Relaxed surfaces of SrNiO3 (Pnma)

Miller indices refer to the conventional cell with roughly a = 4.8 Å, b = 5.4 Å, c = 9.2 Å. A slab's termination, or an adsorbate's site, needn't be the most stable one. Unless it was free, the lattice is the bulk crystal's, which may come from another functional.

A (203) slab (24 Ni, 72 O and 24 Sr atoms), relaxed in r2SCAN+rVV10 with the first 40 atoms held:
120
Lattice="5.3673 0 0 0 23.3363 0 0 0 26.106" pbc="T T F"
O 0.112 1.975 11.48
O 2.571 1.975 11.48
Sr 4.026 14.544 11.642
Sr 4.026 10.668 11.653
O 2.796 19.284 11.726
O 5.255 19.284 11.726
O 1.342 14.197 11.923
Ni 1.342 0.681 11.977
Ni 1.342 12.347 11.975
O 1.342 10.478 12.057
Ni 4.026 6.307 12.241
O 4.026 8.177 12.159
Ni 4.026 17.973 12.239
O 4.026 4.458 12.293
O 0.112 22.707 12.49
O 2.571 22.707 12.49
Sr 1.342 4.111 12.574
Sr 1.342 7.986 12.563
O 2.796 16.679 12.736
O 5.255 16.679 12.736
O 0.112 12.157 13.37
O 2.571 12.157 13.37
Sr 4.026 1.39 13.532
Sr 4.026 20.85 13.543
O 2.796 6.13 13.616
O 5.255 6.13 13.616
O 1.342 1.042 13.813
Ni 1.342 10.863 13.867
O 1.342 20.66 13.947
Ni 1.342 22.529 13.865
O 4.026 18.358 14.049
Ni 4.026 4.819 14.129
Ni 4.026 16.489 14.131
O 4.026 14.64 14.183
O 0.112 9.552 14.38
O 2.571 9.552 14.38
Sr 1.342 14.292 14.464
Sr 1.342 18.168 14.453
O 2.796 3.525 14.626
O 5.255 3.525 14.626
O 4.701 22.349 7.651
O 3.275 22.36 7.665
O 0.081 4.908 7.882
O 2.595 4.91 7.883
O 1.119 16.987 7.881
Ni 1.046 15.284 8.042
O 3.978 11 8.125
Sr 3.983 17.505 8.063
O 1.296 13.423 8.218
Ni 1.338 3.789 8.258
Ni 3.995 20.865 8.404
O 4.015 7.478 8.486
Ni 4.001 9.274 8.452
Sr 3.989 13.329 8.464
O 0.119 2.379 8.736
O 2.559 2.381 8.734
Sr 1.336 6.786 8.769
O 5.222 19.579 8.938
Sr 1.325 10.953 9.004
O 2.782 19.559 8.964
Sr 4.02 0.591 9.598
O 0.099 15.124 9.561
Sr 4.022 4.24 9.729
O 2.691 15.112 9.659
O 2.737 9.091 9.775
O 5.28 9.105 9.767
O 1.339 4.018 10.039
Ni 1.34 2.158 10.056
Ni 1.374 13.881 10.056
O 1.34 0.287 10.169
O 4.01 21.316 10.192
Ni 4.018 7.781 10.327
Ni 4.02 19.451 10.34
O 4.03 17.592 10.424
O 0.095 12.532 10.572
O 2.592 12.515 10.572
Sr 1.354 17.293 10.579
Sr 1.333 21.134 10.619
O 2.798 6.509 10.848
O 5.248 6.514 10.843
O 0.121 22.353 15.27
O 2.569 22.357 15.265
Sr 4.034 7.724 15.472
Sr 4.013 11.556 15.524
O 2.773 16.329 15.533
O 5.274 16.311 15.533
O 1.338 11.247 15.683
Ni 1.347 9.388 15.767
Ni 1.349 21.069 15.782
O 4.028 5.2 15.946
O 1.355 7.522 15.901
Ni 4.027 3.338 16.028
O 4.028 1.43 16.137
Ni 3.993 14.964 16.053
Sr 1.345 1.272 16.277
O 0.069 19.781 16.344
O 2.642 19.789 16.335
Sr 1.348 4.974 16.454
O 2.674 13.738 16.454
O 5.271 13.726 16.551
O 2.584 9.279 17.144
Sr 4.044 17.906 17.083
O 0.146 9.26 17.169
Sr 4.032 21.919 17.205
O 2.783 3.125 17.373
O 5.274 3.128 17.37
Sr 1.377 15.541 17.63
O 1.354 21.45 17.606
Ni 1.372 7.973 17.702
Ni 1.364 19.619 17.685
O 4.071 15.433 17.888
Ni 4.031 1.942 17.973
Sr 1.384 11.342 18.04
O 1.379 17.888 17.959
Ni 4.324 13.569 18.07
O 4.252 11.865 18.229
O 0.666 6.473 18.437
O 2.097 6.465 18.42
O 4.759 0.447 18.746
O 3.316 0.443 18.751

A (210) slab (20 Ni, 60 O and 20 Sr atoms), relaxed in r2SCAN+rVV10 with the first 40 atoms held:
100
Lattice="9.1715 0 0 0 11.7626 0 0 0 26.149" pbc="T T F"
Ni 6.877 0.918 10.975
Ni 6.88 6.8 10.975
Ni 2.291 3.996 11.282
Ni 2.294 9.878 11.282
O 7.59 2.537 11.58
O 6.167 8.418 11.58
Sr 0.773 1.226 11.663
Sr 3.813 7.108 11.663
O 1.581 5.605 11.866
O 3.004 11.487 11.866
O 5.459 1.417 12.089
O 8.299 7.298 12.089
O 3.713 4.481 12.363
O 0.873 10.362 12.363
O 7.59 0.292 12.586
O 6.167 6.174 12.586
Sr 8.399 4.671 12.789
Sr 5.359 10.553 12.789
O 1.581 3.361 12.871
O 3.004 9.242 12.871
Ni 6.88 1.901 13.17
Ni 6.877 7.783 13.17
Ni 2.294 4.979 13.476
Ni 2.291 10.861 13.476
O 6.167 3.519 13.775
O 7.59 9.401 13.775
Sr 3.813 2.209 13.857
Sr 0.773 8.091 13.857
O 1.581 0.707 14.06
O 3.004 6.588 14.06
O 8.299 2.4 14.283
O 5.459 8.281 14.283
O 0.873 5.464 14.557
O 3.713 11.345 14.557
O 6.167 1.275 14.78
O 7.59 7.157 14.78
Sr 5.359 5.654 14.983
Sr 8.399 11.536 14.983
O 3.004 4.344 15.066
O 1.581 10.225 15.066
O 3.093 2.154 7.738
O 1.492 8.035 7.738
O 8.45 5.119 7.937
O 5.307 11.001 7.937
O 1.848 1.559 8.133
O 2.738 7.441 8.133
O 6.194 4.143 8.388
O 7.564 10.025 8.388
Sr 8.15 2.75 8.561
Sr 5.607 8.631 8.561
Ni 7.017 5.597 8.824
Ni 6.741 11.478 8.824
Ni 2.262 3.069 9.068
Ni 2.323 8.95 9.068
Sr 3.772 0.27 9.425
O 6.095 1.487 9.403
Sr 0.814 6.151 9.425
O 7.662 7.368 9.403
O 2.989 4.63 9.693
O 1.597 10.511 9.693
O 8.273 0.451 9.871
O 5.485 6.332 9.871
O 0.847 3.508 10.168
O 3.739 9.389 10.168
O 7.58 5.175 10.461
O 6.178 11.056 10.461
O 2.971 2.374 10.626
Sr 5.293 3.717 10.573
O 1.615 8.256 10.626
Sr 8.464 9.598 10.573
Ni 6.897 2.867 15.37
Ni 6.861 8.748 15.37
Ni 2.323 0.066 15.698
Ni 2.263 5.948 15.698
Sr 0.787 3.122 15.887
Sr 3.799 9.003 15.887
O 7.669 4.47 16.024
O 6.089 10.351 16.024
O 3.045 1.7 16.202
O 1.54 7.581 16.202
O 5.482 3.334 16.522
O 8.276 9.215 16.522
O 0.945 0.61 16.825
O 3.64 6.492 16.825
O 7.629 2.192 16.936
O 6.129 8.073 16.936
Sr 5.435 0.772 17.188
Sr 8.322 6.654 17.188
O 1.55 5.212 17.291
O 3.036 11.094 17.291
Ni 6.938 3.793 17.578
Ni 6.819 9.674 17.578
Ni 2.469 1.19 17.842
Ni 2.117 7.072 17.842
Sr 3.901 4.314 18.053
Sr 0.685 10.195 18.053
O 6.328 5.135 18.415
O 7.429 11.016 18.415
O 3.695 1.937 18.753
O 0.891 7.819 18.753

A (110) slab (12 Ni, 36 O and 12 Sr atoms), relaxed in r2SCAN+rVV10:
60
Lattice="7.2064 0 0 0 9.1715 0 0 0 27.2642" pbc="T T F"
O 5.508 8.493 7.944
O 6.352 6.202 8.674
Ni 4.827 7.035 8.666
O 2.989 7.694 8.705
Sr 0.525 8.12 9.057
Sr 4.057 0.763 9.204
O 1.747 1.883 9.303
O 3.937 5.532 9.525
Ni 0.116 2.236 9.684
O 5.585 2.89 9.744
O 4.783 7.653 10.347
Ni 3.089 6.904 10.364
O 6.566 0.831 10.534
O 1.384 6.137 10.478
Sr 2.683 3.874 10.918
Sr 6.131 5.325 10.905
O 0.238 3.001 11.32
O 2.235 8.308 11.297
Ni 5.701 2.235 11.472
O 3.996 1.532 11.568
O 3.2 6.17 12.115
Ni 1.481 6.859 12.174
O 6.948 7.554 12.275
O 4.915 3.652 12.357
Sr 1.002 0.735 12.737
Sr 4.557 8.351 12.795
O 0.681 5.426 13.083
O 5.831 1.535 13.201
Ni 4.099 2.25 13.29
O 2.394 2.98 13.347
O 1.577 7.566 13.918
Ni 7.078 6.836 13.974
O 5.346 6.121 14.063
O 3.289 0.841 14.182
Sr 6.62 3.765 14.469
Sr 2.968 5.321 14.528
O 6.262 8.237 14.907
O 4.23 2.968 14.989
O 0.771 1.584 15.149
Ni 2.49 2.273 15.09
O 7.181 6.117 15.696
Ni 5.476 6.82 15.792
O 3.733 7.587 15.944
O 1.736 3.722 15.968
Sr 1.288 8.46 16.346
Sr 5.047 0.739 16.359
O 4.611 5.417 16.73
O 2.587 1.551 16.786
Ni 0.882 2.318 16.901
O 6.394 3.067 16.917
O 5.592 7.476 17.52
Ni 3.855 6.822 17.58
O 0.034 0.947 17.739
O 2.223 6.469 17.961
Sr 7.121 5.349 18.061
Sr 3.446 3.535 18.207
O 4.825 1.616 18.59
Ni 6.35 2.449 18.598
O 0.981 3.109 18.559
O 5.67 3.907 19.32

A (213) slab (24 Ni, 72 O and 24 Sr atoms), relaxed in r2SCAN+rVV10:
120
Lattice="11.664 0 0 2.9572 11.3848 0 0 0 27.2324" pbc="T T F"
O 4.741 10.238 7.821
O 5.876 6.362 7.931
Ni 2.562 0.147 8.661
O 4.619 4.293 8.672
Ni 4.321 6.003 8.681
O 3.692 7.813 8.746
O 7.092 10.787 8.657
O 0.891 1.157 8.759
Sr 6.198 8.515 8.952
Sr 6.923 4.499 9.112
O 9.298 0.104 9.319
O 10.077 5.139 9.32
Sr 2.788 10.175 9.25
Sr 10.706 2.672 9.364
O 2.581 5.763 9.543
O 3.183 1.704 9.571
Ni 7.925 1.069 9.693
O 6.329 1.975 9.732
Ni 9.427 6.69 9.699
O 8.954 8.474 9.722
O 5.016 11.114 10.337
Ni 1.593 1.517 10.411
O 4.77 6.384 10.365
Ni 3.144 7.268 10.385
O 8.516 2.619 10.49
O 1.119 3.333 10.519
O 7.816 6.481 10.497
O 13.15 8.173 10.465
Sr 3.687 3.799 10.826
Sr 4.724 0.109 10.861
Sr 12.19 5.74 11.009
Sr 11.103 9.531 11.038
O 11.601 1.329 11.344
O 3.718 8.804 11.341
O 7.393 0.535 11.364
O 10.056 7.077 11.357
Ni 8.38 8.017 11.434
Ni 6.896 2.363 11.451
O 6.398 4.139 11.531
O 6.782 8.92 11.486
O 2.619 6.747 12.147
O 2.212 1.871 12.159
Ni 12.284 2.811 12.222
Ni 13.779 8.519 12.193
O 5.293 2.113 12.332
O 10.673 3.766 12.27
O 8.987 9.51 12.344
O 13.256 10.324 12.276
Sr 8.613 5.116 12.693
Sr 5.205 7.02 12.715
Sr 9.567 1.336 12.836
Sr 4.197 10.825 12.776
O 1.246 4.328 13.128
O 12.138 8.277 13.084
O 7.519 2.704 13.192
Ni 5.884 3.624 13.25
O 7.857 7.491 13.155
Ni 7.356 9.292 13.226
O 4.275 4.522 13.302
O 6.873 11.081 13.286
O 11.772 2.322 13.946
O 2.706 8.881 13.93
Ni 11.288 4.111 14.006
Ni 12.761 9.779 13.983
O 11.126 10.7 14.04
O 6.507 5.127 14.149
O 10.788 5.913 14.078
O 5.735 9.075 14.104
Sr 6.12 0.682 14.397
Sr 2.784 2.579 14.456
Sr 1.776 6.383 14.517
Sr 10.031 8.288 14.54
O 9.658 3.894 14.888
O 13.352 11.29 14.901
O 5.389 3.08 14.956
Ni 4.866 4.885 15.039
O 7.971 9.638 14.963
Ni 6.361 10.592 15.011
O 1.812 0.148 15.073
O 4.362 6.656 15.085
O 11.862 4.484 15.746
O 12.246 9.265 15.702
Ni 10.264 5.387 15.799
Ni 11.749 11.041 15.782
O 4.086 0.69 15.888
O 8.295 1.483 15.868
O 3.263 4.6 15.891
O 8.588 6.326 15.876
Sr 7.542 3.873 16.195
Sr 6.454 7.663 16.224
Sr 10.964 1.91 16.371
Sr 3.293 9.604 16.406
O 10.828 6.922 16.736
O 5.862 10.07 16.714
O 10.128 10.785 16.742
Ni 2.431 0.502 16.822
O 5.495 5.231 16.767
Ni 3.837 6.135 16.848
O 1.965 2.29 16.896
O 2.21 7.019 16.867
O 9.359 0.043 17.501
Ni 7.763 0.95 17.539
O 9.691 4.929 17.511
Ni 9.218 6.714 17.534
O 0.841 0.315 17.661
O 4.399 7.641 17.689
O 6.39 1.915 17.913
O 8.568 8.265 17.912
Sr 7.939 10.732 17.869
Sr 4.193 3.228 17.982
Sr 11.721 8.905 18.121
Sr 12.446 4.888 18.28
O 3.133 0.861 18.473
O 3.289 5.59 18.487
Ni 1.461 1.872 18.572
O 11.553 2.617 18.575
Ni 2.66 7.4 18.552
O 14.026 9.11 18.56
O 12.769 7.042 19.302
O 2.24 3.165 19.411

A (102) slab (16 Ni, 48 O and 16 Sr atoms), relaxed in r2SCAN+rVV10:
80
Lattice="5.3673 0 0 0 13.2896 0 0 0 28.6907" pbc="T T F"
O 2.225 7.561 7.8
Ni 1.405 6.122 8.054
O 0.47 11.813 8.053
O 0.111 4.786 8.334
O 2.571 4.784 8.365
O 4.229 9.87 8.87
Sr 1.473 9.691 8.973
O 4.115 0.234 9.148
Ni 4.4 11.756 9.051
Sr 4.093 2.717 9.226
O 1.383 2.538 9.477
Sr 1.5 0.012 9.705
Ni 1.333 4.387 9.665
Sr 3.959 6.678 9.651
O 1.281 6.246 9.854
O 2.911 11.368 10.29
O 5.349 11.319 10.515
Ni 4.078 9.977 10.7
O 0.11 3.993 11.014
O 2.584 4.035 11.023
O 2.824 8.636 10.974
O 5.283 8.594 11.045
Ni 1.368 2.673 11.338
O 0.154 1.299 11.65
O 2.622 1.338 11.684
O 4.014 6.385 12.148
Sr 1.318 6.006 12.422
Ni 4.021 8.235 12.362
Sr 4.049 12.604 12.418
O 4.016 10.084 12.577
O 1.388 12.378 12.818
Sr 1.349 9.829 12.941
Ni 1.371 0.945 13.003
Sr 4.033 3.17 12.984
O 1.346 2.789 13.197
O 2.769 7.847 13.69
O 5.229 7.85 13.719
Ni 3.998 6.489 14.022
O 0.132 0.559 14.341
O 2.774 5.125 14.327
O 5.235 5.14 14.35
O 2.593 0.574 14.364
Ni 1.37 12.5 14.669
O 0.139 11.139 14.972
O 2.598 11.142 15
O 4.021 2.91 15.494
Sr 1.335 2.529 15.707
Ni 3.996 4.754 15.687
Sr 4.019 9.159 15.75
O 3.979 6.611 15.872
O 1.352 8.905 16.114
Sr 1.318 6.384 16.273
Ni 1.347 10.754 16.329
Sr 4.05 12.983 16.269
O 1.354 12.604 16.542
O 2.745 4.361 17.007
O 5.214 4.4 17.041
Ni 3.999 3.026 17.353
O 0.084 10.395 17.646
O 2.783 1.664 17.668
O 5.258 1.706 17.676
O 2.544 10.353 17.717
Ni 1.289 9.012 17.991
O 0.019 7.67 18.176
O 2.456 7.62 18.4
O 4.086 12.742 18.837
Ni 4.035 1.312 19.026
Sr 3.867 5.687 18.985
Sr 1.408 12.31 19.04
O 3.984 3.161 19.214
Sr 1.274 2.982 19.464
O 1.253 5.465 19.543
Ni 0.967 7.233 19.64
Sr 3.894 9.298 19.718
O 1.138 9.118 19.82
O 2.796 0.915 20.325
O 5.256 0.913 20.357
O 4.897 7.176 20.638
Ni 3.962 12.867 20.637
O 3.143 11.428 20.89

A (122) slab (20 Ni, 60 O and 20 Sr atoms), relaxed in r2SCAN+rVV10:
100
Lattice="10.6266 0 0 2.711 10.675 0 0 0 25.6917" pbc="T T F"
O 10.588 1.317 7.674
O 6.715 10.421 7.804
O 9.255 10.412 7.807
Sr 2.716 1.868 8.004
Sr 7.822 1.864 8.001
Ni 7.978 8.932 7.975
O 5.27 2.196 8.101
O 9.224 7.726 8.092
O 6.706 7.761 8.09
Ni 2.661 10.335 8.487
Ni 5.274 0.513 8.881
O 2.654 8.654 8.856
O 1.212 3.229 9.382
O 9.344 3.255 9.363
O 9.328 0.448 9.546
Ni 10.58 1.892 9.46
O 1.188 0.442 9.563
Sr 7.961 6.218 9.648
Sr 10.58 8.992 9.594
Sr 5.387 9.07 9.637
O 7.984 9.505 9.678
O 3.995 4.1 9.793
O 6.515 4.096 9.792
O 10.639 5.799 9.789
Ni 5.261 2.724 9.876
Sr 2.648 6.264 9.955
O 4.022 1.336 10.05
O 6.507 1.349 10.06
O 5.244 6.598 10.198
Ni 10.599 4.081 10.491
Ni 5.261 4.88 10.914
O 10.569 2.356 11.268
O 9.366 7.615 11.469
O 11.838 7.632 11.495
O 9.364 4.853 11.648
Ni 10.596 6.243 11.583
Sr 2.61 2.769 11.685
Sr 7.894 2.776 11.655
O 5.257 3.194 11.694
O 11.821 4.831 11.681
O 4.017 8.453 11.876
O 6.487 8.458 11.911
O 10.586 10.118 11.891
Ni 5.253 7.044 11.991
Sr 13.238 10.577 11.981
O 4.018 5.665 12.094
O 6.481 5.665 12.092
Sr 7.916 10.647 12.05
O 2.54 0.259 12.284
Ni 10.585 8.417 12.648
Ni 5.247 9.224 13.043
O 10.581 6.707 13.408
O 6.64 1.302 13.599
O 9.103 1.302 13.598
Sr 7.915 6.994 13.642
Sr 2.594 7.064 13.711
Ni 10.578 10.597 13.701
O 5.246 7.524 13.8
O 9.344 9.183 13.78
O 11.815 9.188 13.816
O 1.3 2.135 14.011
O 3.756 2.114 14.044
O 7.863 3.772 13.998
Sr 5.227 4.191 14.037
Sr 10.511 4.198 14.006
Ni 2.525 0.723 14.109
O 3.993 10.01 14.197
O 6.465 10.027 14.222
O 2.551 4.611 14.423
Ni 7.859 2.086 14.778
Ni 2.522 2.886 15.201
O 7.877 0.368 15.494
O 6.614 5.617 15.632
O 9.098 5.631 15.641
Sr 10.472 0.702 15.737
Ni 7.86 4.243 15.816
O 2.481 1.167 15.902
O 6.605 2.871 15.9
O 9.125 2.866 15.899
Sr 5.16 0.748 16.044
O 7.847 8.136 16.014
O 3.793 6.519 16.146
O 11.932 6.524 16.129
Sr 5.251 8.649 16.098
Sr 10.444 8.572 16.055
Ni 2.541 5.075 16.231
O 1.281 3.737 16.31
O 3.776 3.712 16.329
Ni 7.847 6.453 16.81
O 2.551 8.988 16.835
Ni 2.544 7.306 17.205
O 7.85 4.77 17.591
O 6.607 9.916 17.599
O 9.125 9.88 17.602
Sr 5.298 5.102 17.691
Sr 10.404 5.099 17.688
Ni 7.854 8.709 17.716
O 6.576 7.23 17.884
O 9.116 7.22 17.887
O 2.532 5.65 18.018

A (103) slab (16 Ni, 48 O and 16 Sr atoms), relaxed in r2SCAN+rVV10:
80
Lattice="5.3673 0 0 0 17.0948 0 0 0 26.0201" pbc="T T F"
O 4.031 17.043 7.631
Sr 1.348 16.493 8.027
Ni 4.031 1.704 8.236
O 4.03 3.419 8.488
Ni 1.348 9.405 8.74
O 0.171 10.709 8.72
O 2.526 10.709 8.72
O 0.112 7.934 8.781
O 2.584 7.934 8.782
Sr 4.031 5.928 9.209
O 2.753 1.017 9.413
O 5.311 1.017 9.412
Sr 1.348 3.054 9.397
O 1.348 5.511 9.48
Ni 4.032 16.71 9.486
O 2.785 15.344 9.561
O 5.279 15.344 9.561
Ni 1.348 7.324 9.965
Sr 1.349 12.389 10.135
O 4.032 12.903 10.227
Sr 4.032 9.545 10.252
O 1.348 9.084 10.504
Ni 4.032 14.652 10.763
Ni 1.348 5.325 11.336
O 0.112 6.679 11.271
O 2.583 6.679 11.271
O 4.032 16.461 11.344
O 0.107 3.904 11.416
O 2.588 3.904 11.416
Sr 1.348 16.071 11.736
Sr 4.031 1.793 11.844
Ni 4.031 12.614 12.034
O 2.802 14.016 12.008
O 5.261 14.015 12.009
O 1.348 1.522 12.067
O 2.802 11.227 12.069
O 5.261 11.227 12.069
Ni 1.348 3.298 12.655
O 4.031 8.805 12.77
Sr 1.348 8.391 12.907
Sr 4.031 5.517 13.001
O 1.348 5.066 13.201
Ni 4.031 10.578 13.301
Ni 1.348 1.27 13.932
O 0.117 2.652 13.912
O 2.578 2.652 13.912
O 4.031 12.347 13.915
Sr 1.348 12.122 14.044
O 0.115 16.962 13.978
O 2.58 16.962 13.978
Sr 4.031 14.867 14.222
O 2.782 9.958 14.547
O 5.28 9.958 14.547
Ni 4.031 8.561 14.614
O 1.348 14.549 14.644
O 2.794 7.191 14.69
O 5.269 7.192 14.69
Ni 1.348 16.341 15.228
O 4.032 4.78 15.435
Sr 4.031 1.313 15.639
Sr 1.347 4.377 15.616
O 1.348 1.023 15.755
Ni 4.031 6.568 15.964
O 0.096 15.666 16.425
O 2.599 15.667 16.425
O 4.031 8.372 16.48
Sr 4.031 10.871 16.519
Ni 1.348 14.287 16.499
O 0.065 12.9 16.558
O 2.63 12.899 16.559
Sr 1.348 8.062 16.682
O 2.783 5.96 17.178
O 5.28 5.96 17.178
Ni 4.032 4.625 17.342
O 3.309 2.943 17.508
O 4.755 2.944 17.508
O 1.346 10.481 17.461
Ni 1.347 12.196 17.737
Sr 4.031 14.487 17.946
O 1.347 13.95 18.352

A (103) slab (16 Ni, 48 O and 16 Sr atoms), relaxed in r2SCAN+rVV10:
80
Lattice="5.3673 0 0 0 17.0948 0 0 0 26.0201" pbc="T T F"
O 4.031 17.046 7.624
Sr 1.348 16.497 8.021
Ni 4.031 1.706 8.23
O 4.031 3.421 8.478
O 0.117 7.941 8.784
O 2.579 7.941 8.784
Ni 1.348 9.472 8.777
O 0.112 10.675 8.77
O 2.584 10.675 8.77
Sr 4.031 5.936 9.199
O 2.753 1.022 9.404
O 5.31 1.022 9.404
Sr 1.348 3.063 9.393
O 1.348 5.521 9.474
Ni 4.031 16.712 9.48
O 2.786 15.347 9.552
O 5.277 15.347 9.552
Ni 1.348 7.338 9.96
Sr 1.348 12.346 10.115
O 4.031 12.901 10.219
Sr 4.031 9.488 10.282
O 1.348 9.085 10.527
Ni 4.031 14.649 10.754
Ni 1.348 5.332 11.33
O 0.11 6.684 11.27
O 2.585 6.684 11.27
O 4.031 16.462 11.336
O 0.107 3.91 11.41
O 2.589 3.91 11.41
Sr 1.348 16.067 11.728
Sr 4.031 1.797 11.838
Ni 4.031 12.61 12.027
O 2.802 14.012 11.999
O 5.261 14.012 11.999
O 1.348 1.525 12.058
O 2.803 11.223 12.071
O 5.26 11.222 12.071
Ni 1.348 3.303 12.647
O 4.031 8.8 12.787
Sr 1.348 8.381 12.925
Sr 4.031 5.521 13
O 1.348 5.07 13.196
Ni 4.031 10.577 13.307
Ni 1.348 1.272 13.922
O 0.118 2.654 13.904
O 2.578 2.654 13.904
O 4.031 12.35 13.911
Sr 1.348 12.121 14.036
O 0.115 16.963 13.968
O 2.58 16.963 13.968
Sr 4.031 14.87 14.209
Ni 4.031 8.562 14.627
O 2.782 9.961 14.556
O 5.28 9.961 14.556
O 1.348 14.548 14.637
O 2.793 7.193 14.701
O 5.269 7.193 14.701
Ni 1.348 16.342 15.218
O 4.031 4.781 15.432
Sr 4.032 1.322 15.63
Sr 1.347 4.383 15.614
O 1.348 1.023 15.745
Ni 4.031 6.565 15.973
O 0.097 15.667 16.416
O 2.599 15.667 16.416
O 4.031 8.372 16.494
Sr 4.031 10.868 16.527
Ni 1.348 14.289 16.492
O 0.067 12.899 16.558
O 2.628 12.899 16.558
Sr 1.348 8.052 16.7
O 2.782 5.955 17.184
O 5.28 5.956 17.184
Ni 4.032 4.618 17.347
O 3.31 2.935 17.508
O 4.756 2.937 17.507
O 1.348 10.484 17.476
Ni 1.348 12.201 17.736
Sr 4.031 14.495 17.939
O 1.348 13.956 18.346

A (214) slab (28 Ni, 84 O and 28 Sr atoms), relaxed in r2SCAN+rVV10 with the first 55 atoms held:
140
Lattice="11.7626 0 0 3.9318 12.6946 0 0 0 28.2889" pbc="T T F"
O 6.447 4.998 11.926
O 1.275 1.862 12.198
Sr 8.603 11.567 12.303
O 12.191 8.407 12.405
O 9.401 0.138 12.456
Sr 5.158 9.672 12.558
O 8.554 6.683 12.662
O 3.383 3.547 12.935
Ni 2.884 1.752 13.111
Ni 8.765 1.75 13.113
O 10.384 2.684 13.057
Sr 4.175 5.959 13.075
O 14.294 10.084 13.133
O 7.157 0.833 13.182
Ni 7.928 8.312 13.333
Ni 13.81 8.31 13.335
O 9.537 9.229 13.264
O 6.332 12.673 13.313
Sr 12.518 4.103 13.371
O 6.31 7.378 13.389
O 13.311 6.515 13.511
O 8.14 3.379 13.784
Sr 11.536 0.39 13.888
O 4.502 1.656 14.041
O 7.293 9.924 13.99
Sr 12.022 11.189 14.143
O 3.656 8.201 14.248
O 10.247 5.064 14.52
O 5.485 4.201 14.643
Ni 3.867 3.267 14.698
Ni 9.748 3.269 14.696
Sr 11.039 7.476 14.66
O 9.395 11.601 14.718
O 2.258 2.351 14.767
O 4.639 10.746 14.849
O 9.264 1.495 14.898
Ni 8.911 9.827 14.92
Ni 14.792 9.829 14.918
Sr 7.62 5.62 14.957
O 13.174 8.896 14.974
O 8.412 8.032 15.097
O 3.241 4.896 15.369
Sr 6.637 1.907 15.473
O 11.367 3.173 15.626
O 14.157 11.441 15.575
Sr 3.192 0.012 15.729
O 10.52 9.718 15.833
O 5.349 6.581 16.105
O 12.35 5.718 16.228
Sr 6.141 8.993 16.245
O 0.565 0.424 16.304
Ni 4.85 4.787 16.282
Ni 10.731 4.784 16.284
O 9.123 3.868 16.353
O 11.503 12.263 16.434
O 4.665 8.266 7.998
O 5.44 10.783 8.316
Ni 3.868 9.782 8.491
O 14.033 9.059 8.657
O 15.007 11.53 9.102
Sr 6.654 8.871 9.204
O 10.606 9.805 9.189
Sr 3.133 6.977 9.363
O 9.304 10.202 9.693
O 1.39 0.571 9.792
Ni 4.879 11.458 9.905
Ni 10.64 11.507 9.884
O 12.282 12.335 9.873
O 11.347 3.531 10.039
O 4.585 4.21 9.982
O 12.262 6.967 9.958
O 7.58 6.178 10.082
Sr 2.362 2.905 10.157
Ni 11.842 5.186 10.176
Ni 5.935 5.275 10.161
O 4.401 9.671 10.19
Sr 10.611 1.041 10.259
O 6.132 0.362 10.661
Sr 13.499 10.214 10.693
O 5.346 6.92 10.764
O 6.488 11.297 10.91
O 1.748 5.159 11.004
Sr 10.126 8.16 11.057
O 8.279 2.047 11.332
Ni 1.916 0.223 11.523
Ni 7.76 0.242 11.506
O 3.548 1.181 11.49
O 7.462 8.569 11.545
Sr 9.074 4.445 11.625
O 4.238 12.04 11.619
Ni 6.954 6.797 11.724
Ni 12.821 6.778 11.724
O 2.662 7.712 11.686
O 11.177 11.139 11.706
O 11.174 5.829 11.788
Sr 5.68 2.547 11.885
O 4.366 3.014 16.475
Sr 2.775 7.112 16.458
Ni 4.025 11.336 16.508
Ni 9.893 11.36 16.504
O 8.268 10.407 16.555
O 3.502 9.532 16.711
O 10.084 6.453 16.98
O 5.3 0.243 17.141
Sr 1.689 3.387 17.094
O 6.451 4.714 17.232
Sr 10.123 1.478 17.445
O 5.659 11.19 17.368
Sr 12.895 10.557 17.684
Ni 11.71 6.382 17.825
O 7.524 7.261 17.848
O 7.403 1.938 17.884
O 4.216 5.414 17.912
Ni 5.822 6.31 17.898
Sr 9.541 8.708 17.936
O 2.707 1.062 18.006
O 12.208 8.051 17.996
Ni 1.107 0.153 18.102
Ni 6.941 0.176 18.118
O 11.24 4.635 18.061
O 15.184 11.854 18.169
O 10.38 11.046 18.275
O 5.254 8.014 18.569
O 12.287 1.739 18.724
Sr 8.516 4.684 18.721
O 8.545 0.068 18.947
Sr 4.977 3.124 19.147
O 2.523 3.383 19.345
Ni 6.852 7.855 19.423
Sr 8.176 12.04 19.388
O 9.444 2.569 19.468
Sr 4.914 10.267 19.515
Ni 2.216 1.697 19.613
Ni 7.888 1.828 19.604
O 6.424 6.125 19.64
O 7.386 9.532 19.578
O 6.29 0.779 19.689
O 5.621 12.51 19.813
O 7.142 3.279 20.193
O 3.682 1.42 20.489
